Relaxed structures: P4/nmm TaMoN(001) on F-43m GaP(110)

9 cells of TaMoN(001) on 4 of GaP(110), with [130] along [1-1-1]; the film is strained by +2.1% and −3.7% in the plane and +0.6% along its normal. The learned potential PET-MAD placed the film on the substrate, for up to three pairs of terminations. DFT then relaxed up to 6 Å on each side of the interface, with the rest of the substrate held and the rest of the film rigid, and the same atoms of each slab alone.

The interface (40 Ga, 36 Mo, 36 N, 40 P and 36 Ta atoms), relaxed in r2SCAN+rVV10:
188
Lattice="7.6854 5.4344 0 -7.6854 5.4344 0 0 0 48" pbc="T T F"
P -0.006 1.202 7.177
P -3.849 6.637 7.177
P -0.006 6.637 7.177
P 3.837 6.637 7.177
Ga -1.927 2.338 7.777
Ga 1.916 2.338 7.777
Ga -1.927 7.773 7.777
Ga 1.915 7.773 7.777
Ga -0.001 0.001 9.226
Ga -3.843 5.435 9.226
Ga -0.001 5.435 9.226
Ga 3.842 5.435 9.226
P -5.766 4.078 9.312
P -1.923 4.078 9.312
P 1.919 4.078 9.312
P 5.762 4.078 9.312
P -0.001 1.336 11.203
Ga -1.92 2.704 11.241
Ga 1.922 2.704 11.241
P -3.843 6.77 11.203
P -0.001 6.77 11.203
P 3.842 6.77 11.203
Ga -1.92 8.138 11.241
Ga 1.922 8.138 11.241
Ga 0 0 13.139
P -5.764 4.076 13.139
P -1.921 4.076 13.139
P 1.921 4.076 13.139
P 5.764 4.076 13.139
Ga -3.843 5.434 13.139
Ga 0 5.434 13.139
Ga 3.843 5.434 13.139
P 0 1.359 15.061
Ga -1.921 2.717 15.061
Ga 1.921 2.717 15.061
P -3.843 6.793 15.061
P 0 6.793 15.061
P 3.843 6.793 15.061
Ga -1.921 8.152 15.061
Ga 1.921 8.152 15.061
Ga 0 0 16.982
P -5.764 4.076 16.982
P -1.921 4.076 16.982
P 1.921 4.076 16.982
P 5.764 4.076 16.982
Ga -3.843 5.434 16.982
Ga 0 5.434 16.982
Ga 3.843 5.434 16.982
P 0 1.359 18.904
Ga -1.921 2.717 18.904
Ga 1.921 2.717 18.904
P -3.843 6.793 18.904
P 0 6.793 18.904
P 3.843 6.793 18.904
Ga -1.921 8.152 18.904
Ga 1.921 8.152 18.904
P -5.762 4.089 20.825
P -1.898 4.081 20.83
Ga -3.826 5.432 20.815
Ga 0.023 5.438 20.83
Ga 3.833 5.395 20.792
Ga -0.005 10.862 20.808
P 1.922 4.041 20.855
P -1.925 9.486 20.855
P 3.857 6.777 22.645
P 0.045 1.405 22.727
Ga -1.941 2.674 22.726
Ga 1.951 8.084 22.684
P -3.845 6.79 22.777
P 0.007 6.776 22.759
Ga -1.878 8.134 22.817
Ga 1.964 2.789 22.887
Ga -0.017 10.525 24.209
Ga -3.819 5.041 24.3
P -1.885 3.921 24.691
P 5.665 4.143 24.729
P 1.964 4.226 24.7
Ga -0.055 5.498 24.742
Ga 3.824 5.73 24.729
P 1.863 9.307 24.781
N -1.633 1.366 27.136
N 2.602 1.955 27.14
N -4.184 3.182 27.175
N 0.046 3.782 27.209
N 4.297 4.377 27.246
N -6.818 5.032 27.195
N -2.5 5.622 27.157
N 1.76 6.212 27.191
N -0.781 8.012 27.198
Ta -2.086 3.486 27.334
Ta 2.183 4.074 27.333
Ta 3.883 6.495 27.338
Ta 1.391 8.343 27.328
Ta 6.408 4.656 27.354
Ta -4.649 5.289 27.41
Ta -0.343 5.939 27.381
Ta -2.939 7.721 27.424
Ta 0.47 1.684 27.493
Mo -1.661 1.373 29.327
Mo 2.616 1.98 29.326
Mo -4.217 3.186 29.334
Mo 0.051 3.796 29.349
Mo -6.786 4.988 29.327
Mo -2.505 5.602 29.327
Mo -0.795 8.024 29.347
Mo 4.325 4.396 29.363
Mo 1.765 6.205 29.357
Mo 0.482 1.675 30.81
Mo -2.083 3.489 30.812
Mo 2.188 4.092 30.821
Mo 6.461 4.699 30.82
Mo -4.641 5.299 30.808
Mo -0.374 5.905 30.819
Mo 3.899 6.511 30.818
Mo -2.936 7.712 30.817
Mo 1.336 8.319 30.819
Ta -1.653 1.376 32.674
Ta 2.617 1.98 32.674
Ta -4.214 3.187 32.674
Ta 0.055 3.791 32.674
Ta 4.325 4.395 32.674
Ta -6.776 4.999 32.674
Ta -2.507 5.603 32.674
Ta 1.763 6.206 32.674
Ta -0.799 8.018 32.674
N 0.481 1.676 33.013
N -2.08 3.488 33.013
N 2.189 4.092 33.013
N 6.459 4.696 33.013
N -4.642 5.299 33.013
N -0.373 5.903 33.013
N 3.897 6.507 33.013
N -2.934 7.715 33.013
N 1.335 8.318 33.013
N -1.653 1.375 34.938
N 2.617 1.979 34.938
N -4.215 3.187 34.938
N 0.055 3.79 34.938
N 4.325 4.394 34.938
N -6.777 4.998 34.938
N -2.507 5.602 34.938
N 1.763 6.206 34.938
N -0.799 8.017 34.938
Ta 0.482 1.678 35.274
Ta -2.079 3.489 35.274
Ta 2.19 4.093 35.274
Ta 6.46 4.697 35.274
Ta -4.641 5.301 35.274
Ta -0.372 5.904 35.274
Ta 3.898 6.508 35.274
Ta -2.933 7.716 35.274
Ta 1.336 8.32 35.274
Mo -1.658 1.373 37.117
Mo 2.612 1.977 37.117
Mo -4.22 3.185 37.117
Mo 0.05 3.788 37.117
Mo 4.32 4.392 37.117
Mo -6.782 4.996 37.117
Mo -2.512 5.6 37.117
Mo 1.758 6.204 37.117
Mo -0.804 8.015 37.117
Mo 0.479 1.675 38.617
Mo -2.083 3.486 38.617
Mo 2.187 4.09 38.617
Mo 6.457 4.694 38.617
Mo -4.645 5.298 38.617
Mo -0.375 5.902 38.617
Mo 3.895 6.506 38.617
Mo -2.937 7.713 38.617
Mo 1.333 8.317 38.617
Ta -1.656 1.374 40.46
Ta 2.614 1.977 40.46
Ta -4.217 3.185 40.46
Ta 0.052 3.789 40.46
Ta 4.322 4.393 40.46
Ta -6.779 4.997 40.46
Ta -2.509 5.6 40.46
Ta 1.76 6.204 40.46
Ta -0.802 8.016 40.46
N 0.479 1.673 40.822
N -2.083 3.484 40.822
N 2.187 4.088 40.822
N 6.456 4.692 40.822
N -4.645 5.296 40.822
N -0.375 5.899 40.822
N 3.895 6.503 40.822
N -2.937 7.711 40.822
N 1.333 8.315 40.822

The strained slab of P4/nmm TaMoN(001) alone (36 Mo, 36 N and 36 Ta atoms), relaxed in r2SCAN+rVV10:
108
Lattice="7.6854 5.4344 0 -7.6854 5.4344 0 0 0 26.88" pbc="T T F"
N -1.617 1.383 6.572
N 2.653 1.987 6.572
N -4.178 3.195 6.572
N 0.091 3.798 6.572
N 4.361 4.402 6.572
N -6.74 5.006 6.572
N -2.47 5.61 6.572
N 1.799 6.214 6.572
N -0.763 8.025 6.572
Ta 0.518 1.685 6.952
Ta -2.044 3.497 6.952
Ta 2.226 4.101 6.952
Ta 6.496 4.704 6.952
Ta -4.605 5.308 6.952
Ta -0.336 5.912 6.952
Ta 3.934 6.516 6.952
Ta -2.897 7.724 6.952
Ta 1.372 8.327 6.952
Mo -1.617 1.383 8.775
Mo 2.653 1.987 8.775
Mo -4.179 3.194 8.775
Mo 0.091 3.798 8.775
Mo 4.361 4.402 8.775
Mo -6.74 5.006 8.775
Mo -2.471 5.61 8.775
Mo 1.799 6.213 8.775
Mo -0.763 8.025 8.775
Mo 0.518 1.685 10.291
Mo -2.044 3.497 10.291
Mo 2.226 4.1 10.291
Mo 6.496 4.704 10.291
Mo -4.605 5.308 10.291
Mo -0.336 5.912 10.291
Mo 3.934 6.516 10.291
Mo -2.898 7.723 10.291
Mo 1.372 8.327 10.291
Ta -1.617 1.383 12.139
Ta 2.653 1.987 12.139
Ta -4.179 3.195 12.139
Ta 0.091 3.799 12.139
Ta 4.361 4.402 12.139
Ta -6.74 5.006 12.139
Ta -2.471 5.61 12.139
Ta 1.799 6.214 12.139
Ta -0.763 8.025 12.139
N 0.517 1.684 12.478
N -2.045 3.495 12.478
N 2.225 4.099 12.478
N 6.495 4.703 12.478
N -4.606 5.307 12.478
N -0.337 5.91 12.478
N 3.933 6.514 12.478
N -2.899 7.722 12.478
N 1.371 8.326 12.478
N -1.617 1.382 14.403
N 2.653 1.986 14.403
N -4.179 3.194 14.403
N 0.091 3.798 14.403
N 4.361 4.402 14.403
N -6.741 5.005 14.403
N -2.471 5.609 14.403
N 1.799 6.213 14.403
N -0.763 8.024 14.403
Ta 0.518 1.685 14.74
Ta -2.044 3.497 14.74
Ta 2.226 4.1 14.74
Ta 6.496 4.704 14.74
Ta -4.606 5.308 14.74
Ta -0.336 5.912 14.74
Ta 3.934 6.516 14.74
Ta -2.898 7.723 14.74
Ta 1.372 8.327 14.74
Mo -1.622 1.381 16.583
Mo 2.648 1.984 16.583
Mo -4.184 3.192 16.583
Mo 0.086 3.796 16.583
Mo 4.355 4.4 16.583
Mo -6.746 5.003 16.583
Mo -2.476 5.607 16.583
Mo 1.794 6.211 16.583
Mo -0.768 8.023 16.583
Mo 0.515 1.682 18.082
Mo -2.047 3.494 18.082
Mo 2.223 4.098 18.082
Mo 6.492 4.701 18.082
Mo -4.609 5.305 18.082
Mo -0.339 5.909 18.082
Mo 3.931 6.513 18.082
Mo -2.901 7.721 18.082
Mo 1.369 8.324 18.082
Ta -1.62 1.381 19.925
Ta 2.65 1.985 19.925
Ta -4.181 3.192 19.925
Ta 0.088 3.796 19.925
Ta 4.358 4.4 19.925
Ta -6.743 5.004 19.925
Ta -2.474 5.608 19.925
Ta 1.796 6.212 19.925
Ta -0.766 8.023 19.925
N 0.514 1.68 20.287
N -2.047 3.492 20.287
N 2.222 4.095 20.287
N 6.492 4.699 20.287
N -4.609 5.303 20.287
N -0.339 5.907 20.287
N 3.93 6.511 20.287
N -2.901 7.718 20.287
N 1.368 8.322 20.287
